Relaxed structures: P-6m2 InSe(0001) on P-1 Bi4O7(010)

4 cells of InSe(0001) on 1 of Bi4O7(010), with [10-10] along [100]; the film is strained by −2.4% and −4.3% in the plane and +2.3% along its normal. The learned potential PET-MAD placed the film on the substrate, for up to three pairs of terminations. DFT then relaxed up to 6 Å on each side of the interface, with the rest of the substrate held and the rest of the film rigid, and the same atoms of each slab alone.

The interface (32 Bi, 32 In, 56 O and 32 Se atoms), relaxed in r2SCAN+rVV10:
152
Lattice="6.7242 0 0 -0.1477 7.7999 0 0 0 76.8" pbc="T T F"
Bi 3.318 3.517 8.563
Bi 0.043 1.35 8.945
O 1.371 3.044 9.21
O 1.212 7.69 9.416
O 4.365 2.098 9.641
O 3.961 5.085 9.697
O 6.417 1.307 11.089
O 3.711 7.494 11.305
O 6.413 5.804 11.426
Bi 0.862 3.662 11.643
Bi 1.255 7.458 11.567
Bi 4.397 1.654 11.739
Bi 4.394 5.551 11.7
O 2.402 1.987 12.098
O 2.353 5.226 12.072
O 5.035 3.587 12.276
O 4.736 1.331 13.777
O 0.738 3.416 13.844
O 4.569 5.9 13.776
O 0.77 0 14.098
Bi 5.538 3.609 14.833
Bi 1.917 5.627 14.796
Bi 1.896 1.75 14.988
Bi 5.37 7.532 15.025
O -0.06 5.359 15.722
O 6.675 1.955 15.938
O 2.714 4.071 16.076
O 2.714 7.226 16.064
O 2.367 1.754 17.555
O 4.976 3.381 17.666
O 5.026 0.18 17.845
Bi 2.944 3.704 18.137
Bi 6.131 5.583 18.09
Bi 2.87 7.604 18.137
Bi 6.482 1.825 18.184
O 0.863 7.227 18.43
O 0.912 4.027 18.608
O 3.521 5.653 18.72
O 3.175 0.181 20.211
O 3.174 3.337 20.198
O 5.938 5.452 20.337
O 5.948 2.048 20.552
Bi 0.371 7.675 21.25
Bi 3.992 5.657 21.287
Bi 0.35 3.798 21.441
Bi 3.972 1.78 21.479
O 5.119 7.407 22.176
O 5.129 4.003 22.392
O 1.316 1.474 22.517
O 1.168 6.119 22.53
O 0.821 3.803 24.008
O 3.43 5.429 24.12
O 3.48 2.229 24.299
Bi 4.585 7.631 24.544
Bi 1.472 1.852 24.591
Bi 4.936 3.873 24.638
Bi 1.398 5.752 24.591
O 6.189 1.475 24.884
O 6.09 6.075 25.062
O 1.975 7.701 25.174
O 1.629 2.229 26.665
O 1.628 5.385 26.652
O 4.392 7.5 26.79
O 4.402 4.096 27.006
Bi 5.697 1.924 27.704
Bi 2.446 7.705 27.741
Bi 2.426 3.828 27.932
Bi 5.529 5.846 27.895
O 3.712 1.651 28.616
O 6.511 3.541 28.947
O 3.604 6.041 28.876
O 6.472 0.337 28.956
O 6.036 5.861 30.435
O 1.934 7.45 30.631
O 1.98 4.219 30.68
Bi -0.067 3.893 31.02
Bi -0.066 7.798 30.982
Bi 3.465 5.788 31.063
Bi 3.069 2.002 31.169
O 4.639 3.62 31.263
O 0.618 1.952 31.421
O 4.785 0.348 31.622
O 0.326 4.38 33.015
O -0.016 7.376 33.071
O 3.14 1.775 33.32
O 2.968 6.412 33.487
Bi 4.447 0.286 33.764
Bi 1.018 5.938 34.131
Se 2.317 0.172 36.903
Se 5.649 2.12 36.865
Se 2.256 4.03 36.89
Se 5.534 6.005 36.926
In 0.053 0.192 38.229
In 3.426 2.126 38.241
In 0.008 4.067 38.231
In 3.278 6.014 38.247
In 0.066 0.173 41.011
In 3.393 2.12 41.016
In -0.008 4.07 41.011
In 3.314 6.021 41.018
Se 2.313 0.154 42.353
Se 5.638 2.103 42.353
Se 2.239 4.054 42.353
Se 5.564 6.004 42.353
Se 0.068 0.155 45.531
Se 3.393 2.105 45.531
Se -0.006 4.055 45.531
Se 3.319 6.005 45.531
In 4.547 0.171 46.871
In 1.148 2.121 46.871
In 4.473 4.071 46.871
In 1.074 6.021 46.871
In 4.545 0.174 49.651
In 1.146 2.124 49.651
In 4.472 4.074 49.651
In 1.073 6.024 49.651
Se 0.066 0.158 50.992
Se 3.391 2.108 50.992
Se -0.008 4.058 50.992
Se 3.317 6.008 50.992
Se 2.309 0.149 54.173
Se 5.634 2.099 54.173
Se 2.235 4.049 54.173
Se 5.56 5.999 54.173
In 0.063 0.166 55.512
In 3.389 2.116 55.512
In -0.011 4.066 55.512
In 3.315 6.016 55.512
In 0.067 0.171 58.292
In 3.392 2.121 58.292
In -0.007 4.071 58.292
In 3.319 6.021 58.292
Se 2.313 0.154 59.633
Se 5.638 2.103 59.633
Se 2.239 4.054 59.633
Se 5.564 6.004 59.633
Se 0.068 0.155 62.811
Se 3.393 2.105 62.811
Se -0.006 4.055 62.811
Se 3.319 6.005 62.811
In 4.547 0.171 64.15
In 1.148 2.121 64.15
In 4.473 4.071 64.15
In 1.074 6.021 64.15
In 4.537 0.176 66.929
In 1.138 2.126 66.929
In 4.463 4.076 66.929
In 1.064 6.026 66.929
Se 0.058 0.16 68.269
Se 3.383 2.11 68.269
Se -0.016 4.06 68.269
Se 3.309 6.01 68.269

The strained slab of P-6m2 InSe(0001) alone (32 In and 32 Se atoms), relaxed in r2SCAN+rVV10:
64
Lattice="6.7242 0 0 -0.1477 7.7999 0 0 0 44.8" pbc="T T F"
Se 2.319 0.152 6.713
Se 5.644 2.101 6.714
Se 2.244 4.051 6.715
Se 5.57 6.002 6.713
In 0.074 0.168 8.054
In 3.397 2.118 8.054
In -0.001 4.068 8.053
In 3.324 6.018 8.054
In 0.076 0.174 10.834
In 3.4 2.124 10.833
In 0.002 4.074 10.833
In 3.327 6.024 10.834
Se 2.321 0.157 12.171
Se 5.647 2.107 12.171
Se 2.248 4.057 12.171
Se 5.573 6.007 12.171
Se 0.077 0.159 15.349
Se 3.402 2.108 15.349
Se 0.003 4.058 15.349
Se 3.328 6.008 15.349
In 4.556 0.175 16.688
In 1.157 2.125 16.688
In 4.482 4.075 16.688
In 1.083 6.024 16.688
In 4.554 0.178 19.469
In 1.155 2.128 19.469
In 4.48 4.078 19.469
In 1.081 6.028 19.469
Se 0.075 0.161 20.81
Se 3.4 2.111 20.81
Se 0.001 4.061 20.81
Se 3.326 6.011 20.81
Se 2.317 0.152 23.991
Se 5.643 2.102 23.991
Se 2.244 4.052 23.991
Se 5.569 6.002 23.991
In 0.072 0.169 25.33
In 3.397 2.119 25.33
In -0.002 4.069 25.33
In 3.323 6.019 25.33
In 0.076 0.174 28.11
In 3.401 2.124 28.11
In 0.002 4.074 28.11
In 3.327 6.024 28.11
Se 2.321 0.157 29.45
Se 5.647 2.107 29.45
Se 2.248 4.057 29.45
Se 5.573 6.007 29.45
Se 0.077 0.159 32.629
Se 3.402 2.108 32.629
Se 0.003 4.058 32.629
Se 3.328 6.008 32.629
In 4.556 0.175 33.968
In 1.157 2.125 33.968
In 4.482 4.075 33.968
In 1.083 6.024 33.968
In 4.545 0.179 36.746
In 1.146 2.129 36.746
In 4.472 4.079 36.746
In 1.073 6.029 36.746
Se 0.066 0.163 38.087
Se 3.391 2.113 38.087
Se -0.008 4.063 38.087
Se 3.318 6.013 38.087

The interface (32 Bi, 32 In, 56 O and 32 Se atoms), relaxed in r2SCAN+rVV10:
152
Lattice="6.7242 0 0 -0.1477 7.7999 0 0 0 76.8" pbc="T T F"
Bi 3.303 3.601 8.537
Bi 3.481 7.545 8.99
O 1.489 3.556 9.316
O 1.528 7.551 9.398
O 4.079 1.952 9.649
O 4.013 5.303 9.597
O 3.842 7.51 11.11
O 6.393 1.362 11.318
O 6.328 5.863 11.371
Bi 0.891 3.574 11.488
Bi 0.985 7.562 11.559
Bi 4.419 1.684 11.809
Bi 4.354 5.527 11.758
O 2.364 5.208 12.05
O 2.409 1.964 12.111
O 5.019 3.614 12.26
O 4.616 1.299 13.84
O 4.544 5.961 13.781
O 0.725 3.396 13.888
O 0.77 0 14.127
Bi 1.917 5.627 14.825
Bi 5.538 3.609 14.862
Bi 1.896 1.75 15.016
Bi 5.37 7.532 15.053
O -0.06 5.359 15.751
O 6.675 1.955 15.966
O 2.714 4.071 16.105
O 2.714 7.226 16.092
O 2.367 1.754 17.583
O 4.976 3.381 17.695
O 5.026 0.18 17.873
Bi 6.131 5.583 18.119
Bi 6.482 1.825 18.213
Bi 2.944 3.704 18.166
Bi 2.87 7.604 18.166
O 0.863 7.227 18.458
O 0.912 4.027 18.637
O 3.521 5.653 18.749
O 3.175 0.181 20.239
O 3.174 3.337 20.227
O 5.938 5.452 20.365
O 5.948 2.048 20.581
Bi 3.992 5.657 21.316
Bi 0.371 7.675 21.278
Bi 3.972 1.78 21.507
Bi 0.35 3.798 21.47
O 5.119 7.407 22.205
O 5.129 4.003 22.42
O 1.316 1.474 22.546
O 1.168 6.119 22.559
O 0.821 3.803 24.037
O 3.43 5.429 24.149
O 3.48 2.229 24.327
Bi 1.472 1.852 24.62
Bi 1.398 5.752 24.62
Bi 4.585 7.631 24.573
Bi 4.936 3.873 24.667
O 6.189 1.475 24.912
O 6.09 6.075 25.091
O 1.975 7.701 25.202
O 1.629 2.229 26.693
O 1.628 5.385 26.68
O 4.392 7.5 26.819
O 4.402 4.096 27.035
Bi 5.697 1.924 27.732
Bi 2.446 7.705 27.769
Bi 5.529 5.846 27.924
Bi 2.426 3.828 27.961
O 3.731 1.662 28.681
O 6.587 0.361 28.945
O 3.616 6.061 28.892
O 6.529 3.497 28.994
O 6.036 5.849 30.524
O 1.925 7.481 30.638
O 1.963 4.288 30.729
Bi -0.023 3.935 31.011
Bi -0.084 7.777 30.966
Bi 3.363 1.903 31.223
Bi 3.428 5.897 31.273
O 4.737 3.581 31.401
O 4.819 0.322 31.459
O 0.516 1.953 31.634
O 0.255 7.518 33.097
O 0.315 4.146 33.154
O 2.82 1.913 33.398
O 2.819 5.909 33.429
Bi 0.855 1.927 33.77
Bi 0.998 5.862 34.209
Se 5.126 2.014 36.877
Se 5.044 5.914 36.877
Se 1.819 0.087 36.955
Se 1.747 3.928 36.96
In 6.258 0.082 38.24
In 6.182 3.981 38.241
In 2.935 2.024 38.293
In 2.829 5.927 38.259
In 6.275 0.082 41.026
In 6.201 3.982 41.027
In 2.806 5.932 41.037
In 2.883 2.032 41.053
Se 1.801 0.064 42.375
Se 5.126 2.014 42.375
Se 1.727 3.964 42.375
Se 5.052 5.914 42.375
Se 6.281 0.066 45.553
Se 2.881 2.016 45.553
Se 6.207 3.966 45.553
Se 2.808 5.916 45.553
In 4.035 0.082 46.892
In 0.636 2.032 46.892
In 3.961 3.982 46.892
In 0.562 5.932 46.892
In 4.034 0.085 49.673
In 0.635 2.035 49.673
In 3.96 3.985 49.673
In 0.561 5.935 49.673
Se 6.278 0.068 51.014
Se 2.879 2.018 51.014
Se 6.205 3.968 51.014
Se 2.806 5.918 51.014
Se 1.797 0.06 54.195
Se 5.122 2.01 54.195
Se 1.723 3.959 54.195
Se 5.048 5.91 54.195
In 6.276 0.076 55.534
In 2.877 2.026 55.534
In 6.202 3.976 55.534
In 2.803 5.926 55.534
In 6.28 0.081 58.314
In 2.881 2.031 58.314
In 6.206 3.981 58.314
In 2.807 5.931 58.314
Se 1.801 0.064 59.654
Se 5.126 2.014 59.654
Se 1.727 3.964 59.654
Se 5.052 5.914 59.654
Se 6.281 0.066 62.833
Se 2.881 2.016 62.833
Se 6.207 3.966 62.833
Se 2.808 5.916 62.833
In 4.035 0.082 64.172
In 0.636 2.032 64.172
In 3.961 3.982 64.172
In 0.562 5.932 64.172
In 4.025 0.087 66.95
In 0.626 2.037 66.95
In 3.951 3.986 66.95
In 0.552 5.936 66.95
Se 6.27 0.07 68.291
Se 2.871 2.02 68.291
Se 6.196 3.97 68.291
Se 2.797 5.92 68.291
